Relaxed structures: P63/mmc Pt2B(0001) on P42/mnm RuO2(100)

11 cells of Pt2B(0001) on 6 of RuO2(100), with [5-4-10] along [01-2]; the film is strained by +4.1% and −1.6% in the plane and −1.0% along its normal. The learned potential PET-MAD placed the film on the substrate, for up to three pairs of terminations. DFT then relaxed up to 6 Å on each side of the interface, with the rest of the substrate held and the rest of the film rigid, and the same atoms of each slab alone.

The interface (33 B, 72 O, 66 Pt and 36 Ru atoms), relaxed in r2SCAN+rVV10:
207
Lattice="6.2205 4.4686 0 -6.2205 8.9371 0 0 0 40.96" pbc="T T F"
O -0.001 1.589 6.682
O -3.111 6.057 6.682
O -0.001 6.057 6.682
O 3.109 6.058 6.682
O -3.111 10.526 6.682
O -0.001 10.526 6.682
Ru 1.554 2.157 7.61
Ru -1.556 6.625 7.61
Ru 1.554 6.625 7.61
Ru 4.665 6.625 7.61
Ru -1.556 11.094 7.61
Ru 1.555 11.094 7.61
O 0.001 3.132 8.456
O 3.112 3.132 8.456
O -3.109 7.601 8.456
O 0.001 7.601 8.456
O 3.112 7.601 8.456
O 0.001 12.069 8.456
O -1.555 5.34 8.983
O 1.555 5.34 8.983
O 4.666 5.34 8.983
O -4.665 9.808 8.983
O -1.555 9.808 8.983
O 1.555 9.808 8.983
Ru 0 0.006 9.852
Ru -3.11 4.475 9.852
Ru 0 4.475 9.852
Ru 3.11 4.475 9.852
Ru -3.11 8.943 9.852
Ru 0 8.943 9.852
O -1.554 3.604 10.72
O 1.556 3.604 10.72
O 4.666 3.604 10.72
O -4.665 8.073 10.72
O -1.555 8.073 10.72
O 1.556 8.073 10.72
O 0.001 1.369 11.231
O -3.11 5.838 11.231
O 0.001 5.838 11.231
O 3.111 5.838 11.231
O -3.11 10.306 11.231
O 0.001 10.306 11.231
Ru -1.555 2.234 12.095
Ru 1.555 2.234 12.095
Ru -4.665 6.703 12.095
Ru -1.555 6.703 12.095
Ru 1.555 6.703 12.095
Ru -1.555 11.171 12.095
O 0 3.104 12.964
O 3.11 3.104 12.964
O -3.11 7.572 12.964
O 0 7.572 12.964
O 3.11 7.572 12.964
O 0 12.041 12.964
O -1.555 5.338 13.46
O 1.555 5.338 13.46
O 4.665 5.338 13.46
O -4.665 9.806 13.46
O -1.555 9.806 13.46
O 1.555 9.806 13.46
Ru -3.108 4.471 14.32
Ru 0.005 4.466 14.322
Ru 3.114 4.461 14.325
Ru -3.109 8.932 14.322
Ru 0 8.938 14.32
Ru 0.002 13.401 14.327
O -1.548 3.599 15.175
O 1.559 3.586 15.184
O 4.664 3.587 15.191
O -4.663 8.059 15.181
O -1.557 8.069 15.178
O 1.555 8.07 15.173
O 0.006 1.344 15.718
O -3.115 5.826 15.712
O 0.006 5.83 15.698
O 3.117 5.835 15.692
O -3.11 10.278 15.72
O -0.009 10.29 15.713
Ru 1.562 2.239 16.579
Ru -1.556 2.256 16.562
Ru -4.67 6.714 16.574
Ru -1.547 6.719 16.566
Ru 1.564 6.727 16.554
Ru -1.565 11.171 16.585
O 3.117 7.642 17.343
O 0.01 3.149 17.366
O 3.101 3.154 17.381
O -3.112 7.601 17.389
O 0.013 7.624 17.35
O -0.012 12.076 17.364
O -1.555 5.409 17.976
O 1.585 5.422 17.977
O 4.649 5.414 17.987
O -1.562 9.853 18.043
O 1.526 9.89 18.018
O -4.646 9.878 18.053
Ru 0.016 4.469 18.705
Ru -0.033 13.372 18.742
Ru -3.115 4.477 18.758
Ru 3.114 4.463 18.789
Ru -3.101 8.898 18.803
Ru 0 8.919 18.794
O 4.609 3.342 19.426
O -1.476 7.759 19.445
O 1.604 7.869 19.43
O -1.524 3.536 19.5
O -4.736 7.92 19.504
O 1.528 3.575 19.666
Pt 4.161 3.01 21.345
Pt -1.029 7.133 21.328
Pt 0.911 2.112 21.355
Pt -1.375 3.996 21.424
Pt 1.344 4.983 21.363
Pt 4.154 5.727 21.369
Pt -3.516 5.943 21.372
Pt 1.889 7.734 21.379
Pt -5.423 8.137 21.378
Pt -2.904 9.222 21.429
Pt -0.077 9.796 21.409
B -0.156 0.871 22.608
B -3.537 10.766 22.636
B -1.892 5.681 22.743
B 0.845 6.486 22.742
B 0.347 3.701 22.805
B 3.227 4.529 22.781
B 3.697 7.292 22.809
B -0.6 11.443 22.762
B -3.992 7.783 22.871
B -1.284 8.664 22.868
B 1.539 9.378 22.855
Pt 3.861 2.941 24.029
Pt -0.75 6.954 24.03
Pt -5.77 8.305 24.044
Pt 1.077 2.142 24.095
Pt -1.296 4.09 24.095
Pt 1.622 4.902 24.107
Pt 4.505 5.752 24.12
Pt 2.071 7.715 24.07
Pt -3.525 6.191 24.155
Pt -2.939 9.076 24.158
Pt -0.096 9.884 24.163
Pt -0.229 0.804 26.458
Pt 0.337 3.647 26.458
Pt 3.164 4.46 26.458
Pt -1.925 5.679 26.458
Pt 0.902 6.491 26.458
Pt 3.73 7.304 26.458
Pt -4.187 7.71 26.458
Pt -1.36 8.522 26.458
Pt 1.468 9.335 26.458
Pt -3.622 10.553 26.458
Pt -0.794 11.366 26.458
B 0.94 2.046 27.828
B 3.768 2.858 27.828
B -1.322 4.077 27.828
B 1.506 4.889 27.828
B 4.333 5.702 27.828
B -3.584 6.108 27.828
B -0.756 6.921 27.828
B 2.071 7.733 27.828
B -3.018 8.952 27.828
B -0.191 9.764 27.828
B 0.375 12.608 27.828
Pt -0.233 0.804 29.197
Pt 0.333 3.648 29.197
Pt 3.16 4.46 29.197
Pt -1.929 5.679 29.197
Pt 0.898 6.491 29.197
Pt 3.726 7.304 29.197
Pt -4.191 7.71 29.197
Pt -1.364 8.522 29.197
Pt 1.464 9.335 29.197
Pt -3.626 10.553 29.197
Pt -0.798 11.366 29.197
Pt 0.967 2.065 31.54
Pt 3.794 2.877 31.54
Pt -1.295 4.096 31.54
Pt 1.532 4.909 31.54
Pt 4.36 5.721 31.54
Pt -3.557 6.127 31.54
Pt -0.73 6.94 31.54
Pt 2.098 7.752 31.54
Pt -2.992 8.971 31.54
Pt -0.164 9.783 31.54
Pt 0.401 12.627 31.54
B -0.199 0.832 32.978
B 0.366 3.676 32.978
B 3.194 4.488 32.978
B -1.896 5.707 32.978
B 0.932 6.52 32.978
B 3.759 7.332 32.978
B -4.158 7.738 32.978
B -1.33 8.551 32.978
B 1.497 9.363 32.978
B -3.592 10.582 32.978
B -0.765 11.394 32.978
Pt 0.981 2.084 34.287
Pt 3.808 2.897 34.287
Pt -1.281 4.115 34.287
Pt 1.546 4.928 34.287
Pt 4.374 5.74 34.287
Pt -3.543 6.146 34.287
Pt -0.716 6.959 34.287
Pt 2.112 7.771 34.287
Pt -2.977 8.99 34.287
Pt -0.15 9.803 34.287
Pt 0.416 12.646 34.287

The strained slab of P63/mmc Pt2B(0001) alone (33 B and 66 Pt atoms), relaxed in r2SCAN+rVV10:
99
Lattice="6.2205 4.4686 0 -6.2205 8.9371 0 0 0 26.88" pbc="T T F"
Pt -1.214 4.181 6.95
Pt -3.475 6.212 6.95
Pt -0.648 7.024 6.949
Pt -5.735 8.243 6.95
Pt -2.907 9.055 6.95
Pt -0.081 9.869 6.95
Pt 1.049 2.149 6.95
Pt 3.878 2.961 6.95
Pt 1.613 4.993 6.95
Pt 4.441 5.805 6.95
Pt 2.178 7.838 6.95
B -0.138 0.898 8.286
B 0.427 3.742 8.286
B 3.255 4.554 8.286
B -1.834 5.773 8.287
B 0.993 6.585 8.287
B 3.82 7.398 8.286
B -4.096 7.805 8.287
B -1.268 8.617 8.287
B 1.559 9.43 8.288
B -3.531 10.648 8.286
B -0.703 11.461 8.286
Pt 1.001 2.139 9.727
Pt 3.828 2.952 9.727
Pt -1.26 4.17 9.727
Pt 1.567 4.982 9.727
Pt 4.394 5.795 9.727
Pt -3.522 6.202 9.727
Pt -0.694 7.014 9.727
Pt 2.134 7.826 9.727
Pt -2.958 9.046 9.727
Pt -0.13 9.857 9.727
Pt 0.435 12.701 9.727
Pt -0.197 0.859 12.073
Pt 0.369 3.702 12.073
Pt 3.196 4.515 12.073
Pt -1.893 5.733 12.073
Pt 0.934 6.546 12.073
Pt 3.762 7.358 12.073
Pt -4.155 7.764 12.073
Pt -1.328 8.577 12.073
Pt 1.5 9.389 12.073
Pt -3.59 10.608 12.073
Pt -0.762 11.421 12.073
B 0.972 2.1 13.442
B 3.8 2.913 13.442
B -1.29 4.132 13.442
B 1.538 4.944 13.442
B 4.365 5.757 13.442
B -3.552 6.163 13.442
B -0.724 6.975 13.442
B 2.103 7.788 13.442
B -2.986 9.007 13.442
B -0.159 9.819 13.442
B 0.407 12.662 13.442
Pt -0.201 0.859 14.811
Pt 0.365 3.702 14.811
Pt 3.192 4.515 14.811
Pt -1.897 5.733 14.811
Pt 0.93 6.546 14.811
Pt 3.758 7.358 14.811
Pt -4.159 7.765 14.811
Pt -1.332 8.577 14.811
Pt 1.496 9.389 14.811
Pt -3.594 10.608 14.811
Pt -0.766 11.421 14.811
Pt 0.999 2.12 17.154
Pt 3.826 2.932 17.154
Pt -1.263 4.151 17.154
Pt 1.564 4.963 17.154
Pt 4.392 5.776 17.154
Pt -3.525 6.182 17.154
Pt -0.698 6.994 17.154
Pt 2.13 7.807 17.154
Pt -2.96 9.025 17.154
Pt -0.132 9.838 17.154
Pt 0.433 12.682 17.154
B -0.167 0.887 18.593
B 0.398 3.731 18.593
B 3.226 4.543 18.593
B -1.864 5.762 18.593
B 0.964 6.574 18.593
B 3.791 7.387 18.593
B -4.126 7.793 18.593
B -1.298 8.605 18.593
B 1.529 9.418 18.593
B -3.56 10.637 18.593
B -0.733 11.449 18.593
Pt 1.013 2.139 19.901
Pt 3.841 2.951 19.901
Pt -1.249 4.17 19.901
Pt 1.578 4.982 19.901
Pt 4.406 5.795 19.901
Pt -3.511 6.201 19.901
Pt -0.683 7.014 19.901
Pt 2.144 7.826 19.901
Pt -2.945 9.045 19.901
Pt -0.118 9.857 19.901
Pt 0.448 12.701 19.901
